Relaxed structures from a DFT study of the reaction O-H* + O-BCl2* → (O)2BCl* + HCl (later ligand exchange; following O-H* + BCl3 → O-BCl2* + HCl; the grafted B is bonded to one O and one OH of the surface) on amorphous SiO2 with 4.1 OH per nm²

They can include metastable forms and reference structures, such as a clean host or a free molecule. Learned potentials proposed many of the starting structures, and made any amorphous part.

A slab (BCl2H11O60Si29), relaxed in r2SCAN+rVV10 with the first 34 atoms held:
103
Lattice="12.0481 0 0 -0.1842 12.0409 0 0 0 25" pbc="T T F"
H 6.495 8.504 6
H 1.397 2.37 6.221
H 5.891 4.253 6.189
H 11.44 11.547 6.235
O 0.269 11.591 6.618
O 0.771 2.226 6.933
O 8.161 3.645 7.092
H 10.633 4.226 7.212
Si 6.606 3.958 7.436
Si 6.571 8.685 7.449
Si 0.771 0.764 7.654
O 7.192 10.182 7.744
H 2.94 4.14 7.884
Si 9.444 3.98 8.027
O 5.941 2.668 8.148
O 7.549 7.546 8.092
O 5.076 8.57 8.086
O 2.237 0.405 8.21
O 6.488 5.182 8.481
O 9.145 0.083 8.704
O 11.695 0.874 8.784
O 9.067 5.368 8.81
O 3.884 10.753 8.875
O 9.703 2.679 8.951
Si 7.654 6.183 8.968
Si 7.948 10.878 9.001
Si 3.326 0.06 9.347
Si 10.2 1.178 9.301
Si 4.285 9.267 9.312
O 8.806 9.659 9.647
O 2.968 8.441 9.835
O 6.863 11.426 10.101
O 5.329 9.28 10.562
O 2.308 11.819 10.685
Si 3.015 4.299 9.328
O 3.025 5.894 9.451
O 4.473 1.162 9.66
Si 5.358 2.516 9.661
O 4.385 3.748 9.989
O 1.811 3.59 10.148
O 7.323 6.43 10.53
Si 2.85 7.018 10.568
O 6.534 2.621 10.79
O 10.33 1.092 10.904
Si 9.191 9.473 11.219
O 1.403 6.779 11.256
O 11.736 3.262 11.53
O 10.665 10.021 11.504
O 4.135 7.027 11.574
Si 1.304 3.312 11.666
O 9 7.965 11.732
Si 7.095 11.488 11.703
O 9.044 3.181 11.77
Si 10.46 2.363 11.911
Si 4.965 8.393 11.914
Si 7.614 2.442 11.977
Si 7.663 7.069 11.97
Si 2.004 0.284 12.14
O 7.94 0.863 12.071
O 8.163 10.359 12.11
O 1.963 1.918 12.214
O 0.316 11.813 12.356
O 6.411 7.98 12.497
O 1.688 4.577 12.63
Si 1.153 6.122 12.727
O 5.847 11.324 12.721
Si 11.419 10.599 12.811
O 3.984 9.253 12.863
O 7.957 5.986 13.119
O 11.682 6.159 13.291
O 2.743 11.602 13.265
O 10.718 1.841 13.405
O 0.227 9.349 13.352
O 7.106 2.782 13.494
O 1.934 7.18 13.695
O 10.359 11.255 13.879
Si 3.34 10.255 13.962
Si 1.127 8.443 14.364
H 7.952 10.295 14.356
Si 5.927 11.244 14.366
Si 10.334 0.717 14.495
Si 8.218 6.23 14.718
Si 7.377 1.82 14.764
O 6.231 0.716 14.941
O 8.777 1.051 14.861
Si 11.238 6.472 14.855
O 9.687 6.902 14.875
O 2.26 9.473 14.883
O 7.123 10.26 14.85
O 4.541 10.693 14.944
H 7.071 8.118 15.24
O 8.221 4.776 15.41
O 7.099 7.166 15.39
O 0.08 7.751 15.382
O 11.58 5.169 15.726
O 11.244 0.8 15.815
O 7.159 2.787 16.131
H 10.928 4.733 16.292
H 11.081 1.54 16.409
B 7.968 4.109 16.583
H 6.604 2.44 16.842
Cl 9.548 3.418 17.379
Cl 6.905 4.86 17.847

A slab (BCl2H11O60Si29), relaxed in r2SCAN+rVV10 with the first 34 atoms held:
103
Lattice="12.0481 0 0 -0.1842 12.0409 0 0 0 25" pbc="T T F"
H 6.495 8.504 6
H 1.397 2.37 6.221
H 5.891 4.253 6.189
H 11.44 11.547 6.235
O 0.269 11.591 6.618
O 0.771 2.226 6.933
O 8.161 3.645 7.092
H 10.633 4.226 7.212
Si 6.606 3.958 7.436
Si 6.571 8.685 7.449
Si 0.771 0.764 7.654
O 7.192 10.182 7.744
H 2.94 4.14 7.884
Si 9.444 3.98 8.027
O 5.941 2.668 8.148
O 7.549 7.546 8.092
O 5.076 8.57 8.086
O 2.237 0.405 8.21
O 6.488 5.182 8.481
O 9.145 0.083 8.704
O 11.695 0.874 8.784
O 9.067 5.368 8.81
O 3.884 10.753 8.875
O 9.703 2.679 8.951
Si 7.654 6.183 8.968
Si 7.948 10.878 9.001
Si 3.326 0.06 9.347
Si 10.2 1.178 9.301
Si 4.285 9.267 9.312
O 8.806 9.659 9.647
O 2.968 8.441 9.835
O 6.863 11.426 10.101
O 5.329 9.28 10.562
O 2.308 11.819 10.685
Si 3.019 4.297 9.328
O 3.023 5.892 9.457
O 4.473 1.163 9.661
Si 5.361 2.514 9.662
O 4.389 3.748 9.989
O 1.813 3.585 10.143
O 7.311 6.433 10.527
Si 2.851 7.019 10.572
O 6.536 2.619 10.795
O 10.333 1.093 10.904
Si 9.202 9.469 11.212
O 1.406 6.781 11.266
O 11.735 3.274 11.523
O 10.684 10.002 11.485
O 4.135 7.031 11.578
Si 1.304 3.311 11.661
O 9.011 7.954 11.712
Si 7.103 11.464 11.716
O 9.045 3.171 11.784
Si 10.468 2.363 11.912
Si 4.962 8.401 11.914
Si 7.614 2.429 11.983
Si 7.66 7.089 11.955
Si 1.998 0.283 12.135
O 7.932 0.851 12.08
O 8.181 10.348 12.093
O 1.953 1.916 12.211
O 0.317 11.798 12.346
O 6.411 7.994 12.497
O 1.705 4.571 12.626
Si 1.168 6.112 12.734
Si 11.418 10.586 12.8
O 5.876 11.276 12.759
O 3.976 9.253 12.866
O 7.951 6.007 13.11
O 11.703 6.127 13.319
O 2.736 11.609 13.264
O 10.755 1.842 13.401
O 0.224 9.334 13.353
O 7.111 2.771 13.503
O 1.945 7.173 13.704
O 10.367 11.247 13.865
Si 3.336 10.266 13.959
Si 1.131 8.438 14.361
Si 5.952 11.213 14.411
Si 10.364 0.711 14.478
Si 8.241 6.218 14.693
Si 7.409 1.809 14.768
O 8.829 1.088 14.884
Si 11.259 6.451 14.878
O 9.705 6.873 14.877
O 2.255 9.478 14.882
O 4.523 10.707 14.948
O 6.282 0.694 14.962
H 7.147 9.37 14.971
O 7.17 10.338 14.979
O 7.166 7.266 15.325
O 8.197 4.762 15.38
O 0.095 7.741 15.391
O 11.329 0.908 15.754
O 11.585 5.17 15.786
O 7.156 2.785 16.138
H 6.689 6.953 16.104
H 10.914 4.716 16.313
H 11.411 0.201 16.395
B 7.862 4.157 16.569
H 6.65 2.38 16.854
Cl 9.32 3.667 17.603
Cl 6.572 5.01 17.597

A slab (BCl2H11O60Si29), relaxed in r2SCAN+rVV10 with the first 34 atoms held:
103
Lattice="12.0481 0 0 -0.1842 12.0409 0 0 0 25" pbc="T T F"
H 6.495 8.504 6
H 1.397 2.37 6.221
H 5.891 4.253 6.189
H 11.44 11.547 6.236
O 0.269 11.59 6.618
O 0.771 2.226 6.933
O 8.161 3.645 7.092
H 10.634 4.226 7.212
Si 6.606 3.958 7.436
Si 6.571 8.685 7.449
Si 0.771 0.764 7.654
O 7.192 10.182 7.744
H 2.94 4.14 7.884
Si 9.444 3.98 8.027
O 5.941 2.668 8.148
O 7.549 7.546 8.092
O 5.076 8.57 8.086
O 2.237 0.405 8.21
O 6.488 5.182 8.481
O 9.145 0.083 8.704
O 11.695 0.874 8.784
O 9.067 5.368 8.81
O 3.884 10.753 8.875
O 9.703 2.679 8.951
Si 7.654 6.183 8.968
Si 7.948 10.878 9
Si 3.326 0.06 9.346
Si 10.2 1.178 9.301
Si 4.285 9.267 9.312
O 8.806 9.659 9.647
O 2.968 8.441 9.835
O 6.863 11.426 10.101
O 5.329 9.28 10.562
O 2.308 11.819 10.685
Si 3.011 4.296 9.331
O 3 5.892 9.469
O 4.47 1.167 9.662
Si 5.363 2.518 9.668
O 4.383 3.752 9.985
O 1.807 3.588 10.156
O 7.331 6.404 10.545
Si 2.844 7.023 10.579
O 6.528 2.638 10.806
O 10.362 1.094 10.9
Si 9.195 9.473 11.216
O 1.404 6.792 11.296
O 10.69 9.976 11.492
O 11.736 3.278 11.558
O 4.127 7.036 11.585
O 9.057 3.195 11.743
Si 1.303 3.309 11.672
O 8.997 7.959 11.72
Si 7.115 11.5 11.706
Si 10.457 2.364 11.909
Si 4.956 8.408 11.912
O 7.979 0.875 12.006
Si 7.627 2.447 11.985
Si 7.651 7.086 11.969
Si 2.01 0.283 12.139
O 8.181 10.367 12.1
O 1.953 1.915 12.22
O 0.334 11.78 12.351
O 6.404 8.003 12.479
O 1.701 4.569 12.646
O 5.875 11.366 12.74
Si 1.184 6.113 12.759
Si 11.45 10.554 12.794
O 3.981 9.271 12.858
O 7.915 6.087 13.218
O 0.274 9.301 13.329
O 2.758 11.625 13.269
O 10.7 1.824 13.402
O 11.715 6.127 13.363
O 7.187 2.775 13.508
O 1.971 7.156 13.738
O 10.405 11.19 13.874
Si 3.374 10.289 13.962
Si 1.19 8.454 14.368
Si 5.94 11.356 14.393
Si 10.331 0.658 14.458
Si 8.171 6.617 14.743
O 8.75 0.849 14.76
Si 7.455 1.856 14.846
Si 11.207 6.612 14.839
O 9.706 7.155 14.773
H 8.036 10.731 14.809
O 2.3 9.495 14.891
O 7.143 10.382 14.909
O 4.572 10.723 14.938
O 6.225 0.812 14.961
H 7.16 8.662 15.093
O 7.156 7.709 15.307
O 0.143 7.778 15.416
O 11.255 0.763 15.771
O 11.277 5.294 15.818
O 8.02 5.357 15.785
H 7.723 3.733 15.957
O 7.557 2.787 16.136
H 11.259 1.592 16.263
H 7.66 5.656 16.627
B 10.882 5.076 17.075
Cl 10.919 3.444 17.738
Cl 10.333 6.374 18.128

A slab (BCl2H11O60Si29), relaxed in r2SCAN+rVV10 with the first 34 atoms held:
103
Lattice="12.0481 0 0 -0.1842 12.0409 0 0 0 25" pbc="T T F"
H 6.495 8.504 6
H 1.397 2.37 6.221
H 5.891 4.253 6.189
H 11.44 11.547 6.235
O 0.269 11.591 6.618
O 0.771 2.226 6.933
O 8.161 3.645 7.092
H 10.633 4.226 7.212
Si 6.606 3.958 7.436
Si 6.571 8.685 7.449
Si 0.771 0.764 7.654
O 7.192 10.182 7.744
H 2.94 4.14 7.884
Si 9.444 3.98 8.027
O 5.941 2.668 8.148
O 7.549 7.546 8.092
O 5.076 8.57 8.086
O 2.237 0.405 8.21
O 6.488 5.182 8.481
O 9.145 0.083 8.704
O 11.695 0.874 8.784
O 9.067 5.368 8.81
O 3.884 10.753 8.875
O 9.703 2.679 8.951
Si 7.654 6.183 8.968
Si 7.948 10.878 9.001
Si 3.326 0.06 9.347
Si 10.2 1.178 9.301
Si 4.285 9.267 9.312
O 8.806 9.659 9.647
O 2.968 8.441 9.835
O 6.863 11.426 10.101
O 5.329 9.28 10.562
O 2.308 11.819 10.685
Si 3.015 4.297 9.328
O 3.025 5.893 9.455
O 4.473 1.162 9.66
Si 5.358 2.514 9.66
O 4.384 3.746 9.99
O 1.808 3.588 10.144
O 7.312 6.433 10.529
Si 2.852 7.019 10.569
O 6.536 2.622 10.786
O 10.326 1.09 10.904
Si 9.199 9.473 11.215
O 1.406 6.779 11.26
O 11.734 3.265 11.53
O 10.678 10.009 11.498
O 4.136 7.029 11.576
Si 1.303 3.309 11.662
O 9.008 7.957 11.717
Si 7.098 11.467 11.715
O 9.043 3.171 11.779
Si 10.462 2.357 11.915
Si 4.962 8.4 11.914
Si 7.61 2.434 11.976
Si 7.66 7.088 11.957
Si 1.998 0.283 12.135
O 7.922 0.856 12.086
O 8.174 10.35 12.095
O 1.958 1.917 12.211
O 0.316 11.803 12.343
O 6.41 7.99 12.5
O 1.701 4.571 12.626
Si 1.166 6.114 12.729
Si 11.419 10.593 12.81
O 5.865 11.28 12.753
O 3.976 9.252 12.866
O 7.952 6.001 13.11
O 11.699 6.129 13.307
O 2.735 11.606 13.264
O 10.733 1.835 13.405
O 0.226 9.338 13.353
O 7.094 2.788 13.49
O 1.941 7.173 13.7
O 10.382 11.259 13.882
Si 3.334 10.263 13.959
Si 1.13 8.44 14.362
Si 5.94 11.226 14.404
Si 10.34 0.709 14.497
Si 8.251 6.198 14.692
Si 7.384 1.82 14.75
O 6.252 0.713 14.947
O 8.802 1.104 14.882
Si 11.26 6.454 14.865
O 9.705 6.873 14.878
O 2.259 9.471 14.884
O 4.521 10.706 14.948
H 7.162 9.404 14.952
O 7.171 10.37 14.973
O 7.148 7.211 15.329
O 8.255 4.735 15.376
O 0.095 7.736 15.389
O 11.255 0.8 15.818
O 11.582 5.156 15.758
O 7.136 2.802 16.124
H 6.767 6.943 16.174
H 10.915 4.751 16.327
H 11.1 1.546 16.405
B 7.936 4.105 16.553
H 6.642 2.396 16.848
Cl 9.439 3.479 17.492
Cl 6.793 4.989 17.705

A slab (BClH10O60Si29), relaxed in r2SCAN+rVV10 with the first 34 atoms held:
101
Lattice="12.0481 0 0 -0.1842 12.0409 0 0 0 25" pbc="T T F"
H 6.495 8.504 6
H 1.397 2.37 6.221
H 5.891 4.253 6.189
H 11.44 11.547 6.235
O 0.269 11.591 6.618
O 0.771 2.226 6.933
O 8.161 3.645 7.092
H 10.633 4.226 7.212
Si 6.606 3.958 7.436
Si 6.571 8.685 7.449
Si 0.771 0.764 7.654
O 7.192 10.182 7.744
H 2.94 4.14 7.884
Si 9.444 3.98 8.027
O 5.941 2.668 8.148
O 7.549 7.546 8.092
O 5.076 8.57 8.086
O 2.237 0.405 8.21
O 6.488 5.182 8.481
O 9.145 0.083 8.704
O 11.695 0.874 8.784
O 9.067 5.368 8.81
O 3.884 10.753 8.875
O 9.703 2.679 8.951
Si 7.654 6.183 8.968
Si 7.948 10.878 9.001
Si 3.326 0.06 9.347
Si 10.2 1.178 9.301
Si 4.285 9.267 9.312
O 8.806 9.659 9.647
O 2.968 8.441 9.835
O 6.863 11.426 10.101
O 5.329 9.28 10.562
O 2.308 11.819 10.685
Si 3.017 4.293 9.329
O 3.015 5.889 9.464
O 4.471 1.164 9.659
Si 5.365 2.512 9.667
O 4.387 3.746 9.989
O 1.807 3.585 10.145
O 7.314 6.433 10.531
Si 2.851 7.02 10.573
O 6.529 2.613 10.807
O 10.338 1.093 10.902
Si 9.205 9.478 11.212
O 1.406 6.786 11.276
O 11.728 3.275 11.536
O 10.687 10.004 11.494
O 4.135 7.031 11.58
Si 1.297 3.305 11.66
O 9.016 7.96 11.711
Si 7.102 11.469 11.716
O 9.036 3.172 11.778
Si 10.453 2.361 11.913
Si 7.661 7.104 11.95
Si 4.959 8.406 11.914
Si 7.606 2.424 12.005
Si 2.002 0.281 12.138
O 7.943 0.849 12.075
O 8.177 10.347 12.092
O 1.948 1.914 12.214
O 0.326 11.789 12.357
O 6.408 7.998 12.496
O 1.702 4.566 12.63
Si 1.172 6.108 12.737
O 5.867 11.277 12.746
Si 11.416 10.587 12.813
O 3.966 9.251 12.86
O 7.96 6.042 13.127
O 11.704 6.106 13.335
O 2.748 11.616 13.264
O 10.729 1.833 13.4
O 0.213 9.322 13.365
O 7.117 2.769 13.518
O 1.938 7.166 13.718
O 10.367 11.243 13.874
Si 3.354 10.277 13.958
Si 1.145 8.453 14.366
Si 5.963 11.245 14.403
Si 10.335 0.7 14.487
Si 8.255 6.271 14.698
Si 7.4 1.848 14.845
O 6.273 0.714 14.942
O 8.819 1.085 14.91
Si 11.302 6.464 14.887
O 9.743 6.842 14.914
H 7.177 9.401 14.875
O 2.27 9.485 14.881
O 4.544 10.701 14.943
O 7.189 10.365 14.952
O 7.185 7.344 15.294
O 8.156 4.828 15.422
O 0.122 7.75 15.42
O 11.327 0.777 15.762
O 11.611 5.17 15.819
H 11.42 1.627 16.196
O 7.21 2.807 16.152
H 6.927 7.231 16.215
B 7.402 4.128 16.289
H 0.027 5.334 16.642
Cl 6.649 4.965 17.672

A slab (BClH10O60Si29), relaxed in r2SCAN+rVV10 with the first 34 atoms held:
101
Lattice="12.0481 0 0 -0.1842 12.0409 0 0 0 25" pbc="T T F"
H 6.495 8.504 6
H 1.397 2.37 6.221
H 5.891 4.253 6.189
H 11.44 11.547 6.235
O 0.269 11.591 6.618
O 0.771 2.226 6.933
O 8.161 3.645 7.092
H 10.633 4.226 7.212
Si 6.606 3.958 7.436
Si 6.571 8.685 7.449
Si 0.771 0.764 7.654
O 7.192 10.182 7.744
H 2.94 4.14 7.884
Si 9.444 3.98 8.027
O 5.941 2.668 8.148
O 7.549 7.546 8.092
O 5.076 8.57 8.086
O 2.237 0.405 8.21
O 6.488 5.182 8.481
O 9.145 0.083 8.704
O 11.695 0.874 8.784
O 9.067 5.368 8.81
O 3.884 10.753 8.875
O 9.703 2.679 8.951
Si 7.654 6.183 8.968
Si 7.948 10.878 9.001
Si 3.326 0.06 9.347
Si 10.2 1.178 9.301
Si 4.285 9.267 9.312
O 8.806 9.659 9.647
O 2.968 8.441 9.835
O 6.863 11.426 10.101
O 5.329 9.28 10.562
O 2.308 11.819 10.685
Si 3.021 4.294 9.328
O 3.039 5.891 9.448
O 4.473 1.161 9.658
Si 5.366 2.509 9.666
O 4.386 3.74 9.992
O 1.806 3.599 10.148
O 7.314 6.433 10.531
Si 2.86 7.015 10.562
O 6.535 2.611 10.799
O 10.335 1.089 10.905
O 1.41 6.767 11.246
Si 9.203 9.478 11.213
O 11.729 3.263 11.545
O 10.685 10.007 11.492
O 4.137 7.028 11.576
Si 1.299 3.305 11.661
O 9.015 7.96 11.712
Si 7.099 11.469 11.717
O 9.037 3.167 11.787
Si 10.452 2.352 11.92
Si 4.957 8.405 11.913
Si 7.602 2.424 12.004
Si 7.659 7.104 11.951
Si 2.002 0.279 12.138
O 7.938 0.849 12.082
O 8.175 10.347 12.092
O 1.955 1.915 12.212
O 0.322 11.797 12.353
O 6.407 8.001 12.496
O 1.69 4.565 12.638
Si 1.164 6.114 12.713
O 5.859 11.277 12.742
Si 11.41 10.596 12.811
O 3.961 9.248 12.858
O 7.953 6.043 13.129
O 11.688 6.119 13.288
O 2.74 11.608 13.267
O 10.724 1.841 13.42
O 0.198 9.336 13.38
O 7.097 2.78 13.508
O 1.926 7.176 13.688
O 10.356 11.266 13.859
Si 3.344 10.265 13.96
Si 1.129 8.444 14.366
Si 5.948 11.252 14.4
Si 10.299 0.704 14.498
Si 8.25 6.278 14.701
Si 7.363 1.865 14.841
O 6.241 0.726 14.931
O 8.787 1.103 14.915
Si 11.291 6.443 14.856
O 9.737 6.851 14.907
H 7.186 9.428 14.875
O 2.261 9.472 14.881
O 4.537 10.693 14.941
O 7.187 10.392 14.953
O 7.178 7.35 15.293
H 11.63 4.294 15.368
O 8.153 4.831 15.423
O 0.109 7.719 15.403
O 11.259 0.792 15.798
O 11.616 5.158 15.786
O 7.176 2.823 16.146
H 6.938 7.255 16.22
B 7.383 4.144 16.289
H 10.947 1.258 16.574
Cl 6.637 4.984 17.667

A slab (BClH10O60Si29), relaxed in r2SCAN+rVV10 with the first 34 atoms held:
101
Lattice="12.0481 0 0 -0.1842 12.0409 0 0 0 25" pbc="T T F"
H 6.495 8.504 6
H 1.397 2.37 6.221
H 5.891 4.253 6.189
H 11.44 11.547 6.235
O 0.269 11.591 6.618
O 0.771 2.226 6.933
O 8.161 3.645 7.092
H 10.633 4.226 7.212
Si 6.606 3.958 7.436
Si 6.571 8.685 7.449
Si 0.771 0.764 7.654
O 7.192 10.182 7.744
H 2.94 4.14 7.884
Si 9.444 3.98 8.027
O 5.941 2.668 8.148
O 7.549 7.546 8.092
O 5.076 8.57 8.086
O 2.237 0.405 8.21
O 6.488 5.182 8.481
O 9.145 0.083 8.704
O 11.695 0.874 8.784
O 9.067 5.368 8.81
O 3.884 10.753 8.875
O 9.703 2.679 8.951
Si 7.654 6.183 8.968
Si 7.948 10.878 9.001
Si 3.326 0.06 9.347
Si 10.2 1.178 9.301
Si 4.285 9.267 9.312
O 8.806 9.659 9.647
O 2.968 8.441 9.835
O 6.863 11.426 10.101
O 5.329 9.28 10.562
O 2.308 11.819 10.685
Si 3.012 4.292 9.331
O 2.995 5.888 9.472
O 4.471 1.166 9.662
Si 5.366 2.517 9.668
O 4.387 3.752 9.986
O 1.81 3.574 10.149
O 7.308 6.432 10.529
Si 2.837 7.022 10.578
O 6.534 2.634 10.805
O 10.345 1.088 10.901
Si 9.205 9.478 11.211
O 1.399 6.793 11.295
O 11.734 3.269 11.547
O 10.698 9.978 11.479
O 4.124 7.034 11.582
Si 1.302 3.301 11.667
O 9.005 7.961 11.713
Si 7.107 11.48 11.718
O 9.055 3.173 11.786
Si 10.465 2.347 11.922
Si 7.655 7.1 11.947
Si 4.952 8.407 11.909
O 7.951 0.863 12.044
Si 7.617 2.436 11.998
Si 2.007 0.277 12.14
O 8.182 10.354 12.091
O 1.953 1.909 12.221
O 0.335 11.773 12.345
O 6.393 7.983 12.501
O 1.706 4.565 12.632
Si 1.173 6.104 12.755
Si 11.441 10.555 12.793
O 5.882 11.312 12.767
O 3.981 9.253 12.875
O 7.949 6.039 13.129
O 0.254 9.298 13.334
O 2.753 11.614 13.268
O 10.752 1.799 13.401
O 11.707 6.103 13.358
O 7.138 2.78 13.515
O 1.954 7.147 13.74
O 10.391 11.195 13.856
Si 3.361 10.28 13.97
Si 1.156 8.438 14.373
Si 5.965 11.3 14.428
Si 10.335 0.646 14.464
Si 8.216 6.373 14.693
O 8.798 1 14.809
Si 7.429 1.848 14.83
Si 11.256 6.481 14.891
O 9.705 6.926 14.917
O 2.281 9.475 14.887
O 4.555 10.713 14.95
O 6.239 0.78 14.969
H 7.275 9.505 14.961
O 7.215 10.47 14.989
H 6.298 7.418 15.149
O 7.243 7.557 15.251
O 0.109 7.75 15.411
O 7.932 5.002 15.482
O 11.278 0.71 15.774
O 11.482 5.152 15.786
O 7.486 2.797 16.152
H 11.303 1.518 16.29
B 8.035 4.006 16.368
H 11.036 5.095 16.637
Cl 8.938 4.269 17.886

A slab (BClH10O60Si29), relaxed in r2SCAN+rVV10 with the first 34 atoms held:
101
Lattice="12.0481 0 0 -0.1842 12.0409 0 0 0 25" pbc="T T F"
H 6.495 8.504 6
H 1.397 2.37 6.221
H 5.891 4.253 6.189
H 11.44 11.547 6.236
O 0.269 11.59 6.618
O 0.771 2.226 6.933
O 8.161 3.645 7.092
H 10.634 4.226 7.212
Si 6.606 3.958 7.436
Si 6.571 8.685 7.449
Si 0.771 0.764 7.654
O 7.192 10.182 7.744
H 2.94 4.14 7.884
Si 9.444 3.98 8.027
O 5.941 2.668 8.148
O 7.549 7.546 8.092
O 5.076 8.57 8.086
O 2.237 0.405 8.21
O 6.488 5.182 8.481
O 9.145 0.083 8.704
O 11.695 0.874 8.784
O 9.067 5.368 8.81
O 3.884 10.753 8.875
O 9.703 2.679 8.951
Si 7.654 6.183 8.968
Si 7.948 10.878 9
Si 3.326 0.06 9.346
Si 10.2 1.178 9.301
Si 4.285 9.267 9.312
O 8.806 9.659 9.647
O 2.968 8.441 9.835
O 6.863 11.426 10.101
O 5.329 9.28 10.562
O 2.308 11.819 10.685
Si 3.016 4.293 9.33
O 3.015 5.889 9.463
O 4.471 1.163 9.659
Si 5.365 2.512 9.667
O 4.385 3.745 9.99
O 1.806 3.587 10.148
O 7.314 6.434 10.53
Si 2.852 7.02 10.572
O 6.531 2.615 10.806
O 10.337 1.091 10.902
Si 9.206 9.477 11.211
O 1.407 6.785 11.275
O 11.727 3.271 11.543
O 10.69 10.001 11.491
O 4.136 7.03 11.578
Si 1.296 3.305 11.663
O 9.016 7.959 11.712
Si 7.102 11.468 11.716
O 9.037 3.168 11.785
Si 10.453 2.354 11.919
Si 7.66 7.104 11.95
Si 4.959 8.406 11.913
Si 7.604 2.423 12.007
Si 2.004 0.28 12.138
O 7.94 0.848 12.076
O 8.18 10.348 12.091
O 1.95 1.914 12.215
O 0.329 11.784 12.358
O 6.409 7.999 12.497
O 1.701 4.566 12.633
Si 1.173 6.11 12.736
O 5.867 11.273 12.746
Si 11.418 10.583 12.811
O 3.964 9.25 12.858
O 7.955 6.041 13.125
O 11.71 6.112 13.341
O 2.751 11.617 13.265
O 10.73 1.822 13.405
O 0.213 9.316 13.364
O 7.11 2.769 13.517
O 1.946 7.163 13.719
O 10.369 11.238 13.871
Si 3.355 10.275 13.958
Si 1.148 8.449 14.364
Si 5.962 11.243 14.403
Si 10.327 0.69 14.49
Si 8.251 6.267 14.697
Si 7.392 1.849 14.844
O 6.266 0.713 14.941
O 8.812 1.085 14.908
Si 11.298 6.462 14.896
O 9.739 6.833 14.912
H 7.184 9.405 14.873
O 2.27 9.484 14.879
O 4.546 10.695 14.943
O 7.193 10.369 14.952
O 7.183 7.342 15.292
O 8.148 4.823 15.418
O 0.133 7.741 15.422
O 11.302 0.754 15.778
O 11.546 5.184 15.864
O 7.204 2.804 16.154
H 6.944 7.243 16.22
H 11.274 1.545 16.319
B 7.399 4.125 16.291
H 0.288 5.191 16.406
Cl 6.654 4.962 17.677

A slab (BClH10O60Si29), relaxed in r2SCAN+rVV10 with the first 34 atoms held:
101
Lattice="12.0481 0 0 -0.1842 12.0409 0 0 0 25" pbc="T T F"
H 6.495 8.504 6
H 1.397 2.37 6.221
H 5.891 4.253 6.189
H 11.44 11.547 6.235
O 0.269 11.591 6.618
O 0.771 2.226 6.933
O 8.161 3.645 7.092
H 10.633 4.226 7.212
Si 6.606 3.958 7.436
Si 6.571 8.685 7.449
Si 0.771 0.764 7.654
O 7.192 10.182 7.744
H 2.94 4.14 7.884
Si 9.444 3.98 8.027
O 5.941 2.668 8.148
O 7.549 7.546 8.092
O 5.076 8.57 8.086
O 2.237 0.405 8.21
O 6.488 5.182 8.481
O 9.145 0.083 8.704
O 11.695 0.874 8.784
O 9.067 5.368 8.81
O 3.884 10.753 8.875
O 9.703 2.679 8.951
Si 7.654 6.183 8.968
Si 7.948 10.878 9.001
Si 3.326 0.06 9.347
Si 10.2 1.178 9.301
Si 4.285 9.267 9.312
O 8.806 9.659 9.647
O 2.968 8.441 9.835
O 6.863 11.426 10.101
O 5.329 9.28 10.562
O 2.308 11.819 10.685
Si 3.016 4.295 9.33
O 3.005 5.89 9.468
O 4.471 1.165 9.661
Si 5.365 2.515 9.668
O 4.389 3.751 9.987
O 1.813 3.578 10.148
O 7.319 6.434 10.529
Si 2.847 7.022 10.579
O 6.528 2.618 10.812
O 10.347 1.096 10.901
Si 9.2 9.477 11.213
O 1.405 6.788 11.289
O 11.735 3.276 11.539
O 10.684 10.005 11.489
O 4.134 7.032 11.581
Si 1.304 3.305 11.665
O 9.011 7.966 11.719
Si 7.106 11.49 11.706
O 9.043 3.182 11.772
Si 10.457 2.367 11.908
Si 4.965 8.401 11.915
O 7.969 0.859 12.046
Si 7.614 2.432 12.003
Si 7.664 7.089 11.957
Si 2.01 0.279 12.142
O 8.177 10.36 12.103
O 1.953 1.912 12.219
O 0.33 11.79 12.366
O 6.413 7.993 12.494
O 1.704 4.566 12.634
Si 1.17 6.106 12.75
O 5.868 11.332 12.737
Si 11.433 10.573 12.802
O 3.982 9.256 12.864
O 7.965 6.025 13.122
O 11.699 6.104 13.34
O 0.237 9.314 13.343
O 2.757 11.611 13.268
O 10.728 1.831 13.397
O 7.138 2.749 13.523
O 1.94 7.159 13.732
O 10.367 11.215 13.87
Si 3.362 10.27 13.966
Si 1.148 8.446 14.372
Si 5.953 11.273 14.388
Si 10.352 0.686 14.469
H 8.006 10.385 14.504
Si 8.216 6.3 14.711
O 8.807 0.978 14.855
Si 7.429 1.838 14.852
Si 11.254 6.491 14.874
O 9.706 6.916 14.884
O 2.274 9.483 14.883
O 7.123 10.247 14.867
O 4.561 10.7 14.945
O 6.271 0.727 14.968
H 7.072 8.205 15.203
O 8.15 4.843 15.399
O 7.122 7.257 15.387
O 0.095 7.767 15.407
O 11.332 0.76 15.749
O 11.539 5.181 15.789
H 11.462 1.608 16.177
O 7.373 2.773 16.173
B 7.663 4.078 16.392
H 11.62 5.315 16.736
Cl 7.439 4.725 18.017
